Relaxed surfaces of CaCuPd (Pnma)

Miller indices refer to the conventional cell with roughly a = 7.1 Å, b = 4.4 Å, c = 7.6 Å. A slab's termination, or an adsorbate's site, needn't be the most stable one. Unless it was free, the lattice is the bulk crystal's, which may come from another functional.

A (101) slab (8 Ca, 8 Cu and 8 Pd atoms), relaxed in RPBE:
24
Lattice="4.4581 0 0 0 10.4977 0 0 0 23.418" pbc="T T F"
Ca 3.344 1.919 7.551
Ca 1.115 7.216 7.591
Cu 3.344 5.084 7.879
Pd 1.115 10.352 7.901
Pd 1.115 4.032 8.445
Cu 3.344 9.324 8.494
Pd 3.344 7.026 9.636
Cu 1.115 1.777 9.666
Pd 3.344 0.753 10.544
Cu 1.115 5.946 10.486
Ca 3.344 3.874 10.653
Ca 1.115 9.145 10.668
Ca 1.115 1.672 12.766
Ca 3.344 6.899 12.75
Pd 1.115 4.793 12.874
Cu 3.344 10.098 12.932
Cu 3.344 3.769 13.752
Pd 1.115 9.018 13.782
Cu 1.115 6.719 14.924
Pd 3.344 1.514 14.973
Cu 1.115 0.462 15.539
Pd 3.344 5.692 15.517
Ca 3.344 8.828 15.827
Ca 1.115 3.626 15.867

A (101) slab with CO added as an adsorbate (1 C, 16 Ca, 16 Cu, 1 O and 16 Pd atoms), relaxed in RPBE with the first 24 atoms held:
50
Lattice="8.9163 0 0 0 10.4977 0 0 0 23.418" pbc="T T F"
Ca 3.344 1.919 6.301
Ca 7.802 1.919 6.301
Ca 1.115 7.216 6.341
Ca 5.573 7.216 6.341
Cu 3.344 5.084 6.629
Cu 7.802 5.084 6.629
Pd 1.115 10.352 6.651
Pd 5.573 10.352 6.651
Pd 1.115 4.032 7.195
Pd 5.573 4.032 7.195
Cu 3.344 9.324 7.244
Cu 7.802 9.324 7.244
Cu 1.115 1.777 8.416
Cu 5.573 1.777 8.416
Pd 3.344 7.026 8.386
Pd 7.802 7.026 8.386
Cu 1.115 5.946 9.236
Cu 5.573 5.946 9.236
Pd 3.344 0.753 9.294
Pd 7.802 0.753 9.294
Ca 3.344 3.874 9.403
Ca 7.802 3.874 9.403
Ca 1.115 9.145 9.418
Ca 5.573 9.145 9.418
Ca 1.115 1.681 11.503
Ca 5.572 1.681 11.503
Ca 3.344 6.914 11.466
Ca 7.802 6.887 11.476
Pd 1.108 4.773 11.594
Pd 5.58 4.773 11.595
Cu 3.344 10.112 11.729
Cu 7.802 10.081 11.688
Cu 7.802 3.742 12.511
Pd 1.111 8.947 12.531
Pd 5.577 8.948 12.531
Cu 3.343 3.972 12.642
Cu 1.216 6.593 13.606
Cu 5.476 6.594 13.606
Pd 7.802 1.468 13.717
Pd 3.344 1.597 13.679
Cu 1.149 0.431 14.207
Cu 5.539 0.432 14.207
Pd 7.804 5.719 14.207
Ca 3.344 8.815 14.568
Ca 7.802 8.798 14.562
Ca 1.056 3.572 14.658
Ca 5.633 3.572 14.657
Pd 3.345 5.625 14.789
C 3.355 5.48 16.677
O 3.363 5.526 17.846

A (101) slab with CO added as an adsorbate (1 C, 16 Ca, 16 Cu, 1 O and 16 Pd atoms), relaxed in RPBE with the first 24 atoms held:
50
Lattice="8.9163 0 0 0 10.4977 0 0 0 23.418" pbc="T T F"
Ca 3.344 1.919 6.301
Ca 7.802 1.919 6.301
Ca 1.115 7.216 6.341
Ca 5.573 7.216 6.341
Cu 3.344 5.084 6.629
Cu 7.802 5.084 6.629
Pd 1.115 10.352 6.651
Pd 5.573 10.352 6.651
Pd 1.115 4.032 7.195
Pd 5.573 4.032 7.195
Cu 3.344 9.324 7.244
Cu 7.802 9.324 7.244
Cu 1.115 1.777 8.416
Cu 5.573 1.777 8.416
Pd 3.344 7.026 8.386
Pd 7.802 7.026 8.386
Cu 1.115 5.946 9.236
Cu 5.573 5.946 9.236
Pd 3.344 0.753 9.294
Pd 7.802 0.753 9.294
Ca 3.344 3.874 9.403
Ca 7.802 3.874 9.403
Ca 1.115 9.145 9.418
Ca 5.573 9.145 9.418
Ca 1.116 1.682 11.506
Ca 5.571 1.682 11.506
Ca 3.344 6.889 11.482
Ca 7.802 6.918 11.486
Pd 1.113 4.77 11.596
Pd 5.574 4.77 11.596
Cu 3.344 10.087 11.687
Cu 7.802 10.123 11.733
Cu 3.344 3.765 12.508
Pd 1.115 8.974 12.534
Pd 5.572 8.974 12.534
Cu 7.802 3.914 12.602
Cu 1.068 6.623 13.586
Cu 5.62 6.623 13.586
Pd 3.344 1.493 13.718
Pd 7.802 1.595 13.71
Cu 1.091 0.449 14.218
Cu 5.596 0.449 14.218
Pd 3.344 5.711 14.253
Pd 7.802 5.647 14.613
Ca 3.344 8.813 14.56
Ca 7.802 8.868 14.629
Ca 1.186 3.574 14.66
Ca 5.501 3.574 14.66
C 7.802 6.437 16.345
O 7.802 7.446 16.977

A (101) slab (16 Ca, 16 Cu and 16 Pd atoms), relaxed in RPBE with the first 24 atoms held:
48
Lattice="8.9163 0 0 0 10.4977 0 0 0 23.418" pbc="T T F"
Ca 3.344 1.919 6.301
Ca 7.802 1.919 6.301
Ca 1.115 7.216 6.341
Ca 5.573 7.216 6.341
Cu 3.344 5.084 6.629
Cu 7.802 5.084 6.629
Pd 1.115 10.352 6.651
Pd 5.573 10.352 6.651
Pd 1.115 4.032 7.195
Pd 5.573 4.032 7.195
Cu 3.344 9.324 7.244
Cu 7.802 9.324 7.244
Cu 1.115 1.777 8.416
Cu 5.573 1.777 8.416
Pd 3.344 7.026 8.386
Pd 7.802 7.026 8.386
Cu 1.115 5.946 9.236
Cu 5.573 5.946 9.236
Pd 3.344 0.753 9.294
Pd 7.802 0.753 9.294
Ca 3.344 3.874 9.403
Ca 7.802 3.874 9.403
Ca 1.115 9.145 9.418
Ca 5.573 9.145 9.418
Ca 1.117 1.67 11.511
Ca 5.57 1.67 11.511
Ca 3.344 6.904 11.489
Ca 7.802 6.909 11.482
Pd 1.11 4.796 11.64
Pd 5.577 4.796 11.64
Cu 3.344 10.098 11.687
Cu 7.802 10.099 11.686
Cu 7.802 3.733 12.485
Cu 3.344 3.754 12.492
Pd 1.115 9.013 12.525
Pd 5.573 9.013 12.526
Pd 3.344 1.508 13.724
Pd 7.802 1.497 13.728
Cu 1.116 6.721 13.675
Cu 5.571 6.722 13.675
Pd 3.344 5.673 14.231
Pd 7.802 5.664 14.2
Cu 1.117 0.448 14.274
Cu 5.57 0.448 14.274
Ca 1.115 3.612 14.622
Ca 5.573 3.612 14.622
Ca 3.344 8.816 14.574
Ca 7.802 8.813 14.572
